Relaxed crystal structures

Bi2SeBr (R-3m), relaxed in r2SCAN+rVV10:
{"group": "R-3m", "cell": {"a": 4.205, "c": 51.972}, "sites": [["Bi", "6c", 0, 0, 0.0559], ["Bi", "6c", 0, 0, 0.1836], ["Se", "6c", 0, 0, 0.3062], ["Br", "6c", 0, 0, 0.4258]]}

BiBr (Pnma), relaxed in r2SCAN+rVV10:
{"group": "Pnma", "cell": {"a": 10.293, "b": 4.347, "c": 6.168}, "sites": [["Bi", "4c", 0.032, 0.25, 0.1694], ["Br", "4c", 0.2893, 0.25, 0.0317]]}

BiBr (P63/mmc), relaxed in r2SCAN+rVV10:
{"group": "P6_3/mmc", "cell": {"a": 5.33, "c": 17.175}, "sites": [["Bi", "4f", "1/3", "2/3", -0.0083], ["Br", "4f", "1/3", "2/3", 0.1467]]}

BiSe (I4/mmm), relaxed in r2SCAN+rVV10:
{"group": "I4/mmm", "cell": {"a": 4.073, "c": 14.487}, "sites": [["Bi", "4e", 0, 0, 0.1083], ["Se", "4e", 0, 0, 0.3556]]}
